Relaxed structures: I4/mmm Sr2TiO4(001) on I4/mmm PbF4(001)

5 cells of Sr2TiO4(001) on 4 of PbF4(001), with [120] along [100]; the film is strained by −1.4% and −1.4% in the plane and +1.1% along its normal. The learned potential PET-MAD placed the film on the substrate, for up to three pairs of terminations. DFT then relaxed up to 6 Å on each side of the interface, with the rest of the substrate held and the rest of the film rigid, and the same atoms of each slab alone.

The interface (80 F, 60 O, 20 Pb, 30 Sr and 15 Ti atoms), relaxed in r2SCAN+rVV10:
205
Lattice="8.5613 0 0 0 8.5613 0 0 0 51.84" pbc="T T F"
F 4.27 0.003 6.802
F 8.551 0.003 6.802
F 4.27 4.284 6.802
F 8.551 4.284 6.802
F 4.274 2.141 8.716
F 8.554 2.141 8.716
F 2.136 4.276 8.716
F 6.417 4.276 8.716
F 4.274 6.421 8.716
F 8.554 6.421 8.716
F 2.136 8.557 8.716
F 6.417 8.557 8.716
Pb 4.277 0.001 8.758
Pb 8.557 0.001 8.758
Pb 4.277 4.282 8.758
Pb 8.557 4.282 8.758
F 0.001 0.005 10.728
F 4.282 0.005 10.728
F 0.001 4.285 10.728
F 4.282 4.285 10.728
F 2.142 2.143 10.779
F 6.422 2.143 10.779
F 2.142 6.423 10.779
F 6.422 6.423 10.779
F 2.14 0 12.752
F 6.421 0 12.752
F 0 2.14 12.752
Pb 2.14 2.14 12.752
F 4.281 2.14 12.752
Pb 6.421 2.14 12.752
F 2.14 4.281 12.752
F 6.421 4.281 12.752
F 0 6.421 12.752
Pb 2.14 6.421 12.752
F 4.281 6.421 12.752
Pb 6.421 6.421 12.752
F 0 0 14.616
F 4.281 0 14.616
F 0 4.281 14.616
F 4.281 4.281 14.616
F 2.14 2.14 14.733
F 6.421 2.14 14.733
F 2.14 6.421 14.733
F 6.421 6.421 14.733
Pb 0 0 16.597
F 2.14 0 16.597
Pb 4.281 0 16.597
F 6.421 0 16.597
F 0 2.14 16.597
F 4.281 2.14 16.597
Pb 0 4.281 16.597
F 2.14 4.281 16.597
Pb 4.281 4.281 16.597
F 6.421 4.281 16.597
F 0 6.421 16.597
F 4.281 6.421 16.597
F 2.14 2.14 18.462
F 6.421 2.14 18.462
F 2.14 6.421 18.462
F 6.421 6.421 18.462
F 0 0 18.579
F 4.281 0 18.579
F 0 4.281 18.579
F 4.281 4.281 18.579
F 2.14 0 20.443
F 6.421 0 20.443
F 0 2.14 20.443
Pb 2.14 2.14 20.443
F 4.281 2.14 20.443
Pb 6.421 2.14 20.443
F 2.14 4.281 20.443
F 6.421 4.281 20.443
F 0 6.421 20.443
Pb 2.14 6.421 20.443
F 4.281 6.421 20.443
Pb 6.421 6.421 20.443
F 0.032 0.02 22.05
F 4.233 4.233 22.126
F 0.064 4.469 22.338
F 4.465 0.11 22.397
F 6.44 2.137 22.437
F 2.253 2.246 22.424
F 2.244 6.298 22.424
F 6.467 6.479 22.437
F 1.907 8.416 24.008
Pb 4.141 4.298 24.094
F 6.288 4.273 24.101
Pb 8.123 8.506 24.116
F 4.286 6.43 24.24
Pb 3.909 0.018 24.308
F 0.161 2.211 24.276
Pb 8.441 4.239 24.308
F 3.933 2.201 24.598
F 2.069 4.384 24.698
F 8.425 6.159 25.089
F 5.724 0.256 25.323
F 4.51 4.457 26.089
F 7.834 3.775 26.256
F 3.387 8.13 26.263
F 0.561 0.387 26.358
Sr 1.621 7.358 27.887
Sr 5.106 0.349 27.994
Sr 0.033 2.076 27.988
Sr 6.815 5.402 27.986
O 5.895 2.835 28.145
O 1.022 4.786 28.123
O 2.664 1.448 28.156
Sr 3.443 3.832 28.184
O 4.416 6.353 28.179
O 7.456 7.862 28.173
O 0.849 0.367 29.897
Ti 2.571 1.239 30.003
Ti 6.012 2.93 30.005
O 7.716 3.819 29.954
Ti 0.865 4.69 29.971
Ti 4.276 6.375 30.019
O 3.421 8.093 30.015
Ti 7.698 8.071 30.026
O 6.875 1.228 30.079
O 1.7 2.96 30.107
O 5.156 4.647 30.096
O 0.016 6.373 30.129
O 4.285 2.097 30.182
O 2.604 5.503 30.158
O 5.987 7.229 30.223
Sr 5.142 0.391 31.909
Sr 0.012 2.104 31.883
Sr 3.425 3.807 31.909
Sr 6.871 5.483 31.897
Sr 1.717 7.239 31.884
O 2.521 1.211 32.084
O 6.05 2.946 32.103
O 0.846 4.643 32.107
O 4.305 6.403 32.119
O 7.753 8.105 32.095
O 5.149 0.38 34.401
O 0.012 2.092 34.401
O 3.437 3.804 34.401
O 6.861 5.517 34.401
O 1.724 7.229 34.401
Sr 2.582 1.238 34.548
Sr 6.007 2.95 34.548
Sr 0.87 4.662 34.548
Sr 4.294 6.375 34.548
Sr 7.719 8.087 34.548
O 0.867 0.38 36.41
Ti 5.15 0.381 36.409
O 6.861 1.237 36.41
Ti 0.013 2.094 36.409
O 4.292 2.092 36.41
O 1.724 2.949 36.41
Ti 3.438 3.806 36.409
O 7.716 3.805 36.41
O 5.149 4.661 36.41
O 2.58 5.517 36.41
Ti 6.862 5.518 36.409
O 0.012 6.373 36.41
Ti 1.726 7.23 36.409
O 6.004 7.229 36.41
O 3.437 8.086 36.41
Sr 2.582 1.238 38.27
Sr 6.006 2.95 38.27
Sr 0.87 4.662 38.27
Sr 4.294 6.375 38.27
Sr 7.719 8.087 38.27
O 5.149 0.381 38.418
O 0.012 2.093 38.418
O 3.437 3.806 38.418
O 6.861 5.518 38.418
O 1.725 7.23 38.418
O 2.576 1.235 40.755
O 6 2.948 40.755
O 0.864 4.66 40.755
O 4.288 6.372 40.755
O 7.713 8.084 40.755
Sr 5.152 0.383 40.899
Sr 0.015 2.095 40.899
Sr 3.439 3.808 40.899
Sr 6.864 5.52 40.899
Sr 1.727 7.232 40.899
O 0.865 0.379 42.767
Ti 2.583 1.239 42.781
O 6.856 1.236 42.768
O 4.289 2.091 42.767
O 1.719 2.948 42.768
Ti 6.007 2.952 42.781
O 7.714 3.804 42.767
Ti 0.87 4.664 42.781
O 5.144 4.66 42.768
O 2.577 5.516 42.767
O 0.007 6.372 42.768
Ti 4.295 6.376 42.781
O 6.001 7.228 42.767
O 3.432 8.085 42.768
Ti 7.719 8.088 42.781
Sr 5.153 0.385 44.587
Sr 0.017 2.097 44.587
Sr 3.441 3.809 44.587
Sr 6.866 5.522 44.587
Sr 1.729 7.234 44.587
O 2.575 1.234 44.74
O 6 2.947 44.74
O 0.863 4.659 44.74
O 4.287 6.371 44.74
O 7.712 8.083 44.74

The strained slab of I4/mmm Sr2TiO4(001) alone (60 O, 30 Sr and 15 Ti atoms), relaxed in r2SCAN+rVV10:
105
Lattice="8.5613 0 0 0 8.5613 0 0 0 30.24" pbc="T T F"
O 2.647 1.297 6.796
O 6.071 3.009 6.796
O 0.934 4.721 6.796
O 4.359 6.434 6.796
O 7.784 8.146 6.796
Sr 5.217 0.444 6.952
Sr 0.08 2.156 6.952
Sr 3.504 3.868 6.952
Sr 6.929 5.58 6.952
Sr 1.792 7.293 6.952
O 0.935 0.441 8.769
Ti 2.648 1.299 8.758
O 6.928 1.298 8.769
O 4.359 2.153 8.769
O 1.791 3.01 8.769
Ti 6.072 3.011 8.758
O 7.784 3.866 8.769
Ti 0.935 4.724 8.758
O 5.215 4.722 8.769
O 2.647 5.578 8.769
O 0.078 6.434 8.769
Ti 4.36 6.436 8.758
O 6.072 7.29 8.769
O 3.503 8.146 8.769
Ti 7.785 8.148 8.758
Sr 5.217 0.443 10.641
Sr 0.08 2.155 10.641
Sr 3.504 3.867 10.641
Sr 6.929 5.58 10.641
Sr 1.792 7.292 10.641
O 2.647 1.297 10.781
O 6.072 3.01 10.781
O 0.935 4.722 10.781
O 4.359 6.434 10.781
O 7.784 8.146 10.781
O 5.216 0.441 13.112
O 0.079 2.154 13.112
O 3.504 3.866 13.112
O 6.928 5.578 13.112
O 1.792 7.29 13.112
Sr 2.649 1.299 13.259
Sr 6.074 3.011 13.259
Sr 0.937 4.724 13.259
Sr 4.362 6.436 13.259
Sr 7.786 8.148 13.259
O 0.935 0.441 15.12
Ti 5.217 0.443 15.12
O 6.929 1.298 15.12
Ti 0.081 2.155 15.12
O 4.359 2.154 15.12
O 1.792 3.01 15.12
Ti 3.505 3.867 15.12
O 7.784 3.866 15.12
O 5.216 4.723 15.12
O 2.647 5.578 15.12
Ti 6.93 5.579 15.12
O 0.08 6.435 15.12
Ti 1.793 7.292 15.12
O 6.072 7.29 15.12
O 3.504 8.147 15.12
Sr 2.649 1.299 16.98
Sr 6.074 3.011 16.98
Sr 0.937 4.724 16.98
Sr 4.361 6.436 16.98
Sr 7.786 8.148 16.98
O 5.216 0.443 17.129
O 0.08 2.155 17.129
O 3.504 3.867 17.129
O 6.929 5.579 17.129
O 1.792 7.292 17.129
O 2.643 1.297 19.466
O 6.068 3.009 19.466
O 0.931 4.721 19.466
O 4.355 6.434 19.466
O 7.78 8.146 19.466
Sr 5.219 0.444 19.61
Sr 0.082 2.157 19.61
Sr 3.506 3.869 19.61
Sr 6.931 5.581 19.61
Sr 1.794 7.293 19.61
O 0.932 0.44 21.477
Ti 2.65 1.301 21.491
O 6.923 1.297 21.479
O 4.356 2.153 21.477
O 1.787 3.009 21.479
Ti 6.074 3.013 21.491
O 7.781 3.865 21.477
Ti 0.938 4.725 21.491
O 5.211 4.721 21.479
O 2.644 5.577 21.477
O 0.074 6.434 21.479
Ti 4.362 6.438 21.491
O 6.069 7.289 21.477
O 3.499 8.146 21.479
Ti 7.787 8.15 21.491
Sr 5.221 0.446 23.297
Sr 0.084 2.158 23.297
Sr 3.508 3.871 23.297
Sr 6.933 5.583 23.297
Sr 1.796 7.295 23.297
O 2.643 1.296 23.45
O 6.067 3.008 23.45
O 0.93 4.72 23.45
O 4.355 6.433 23.45
O 7.779 8.145 23.45
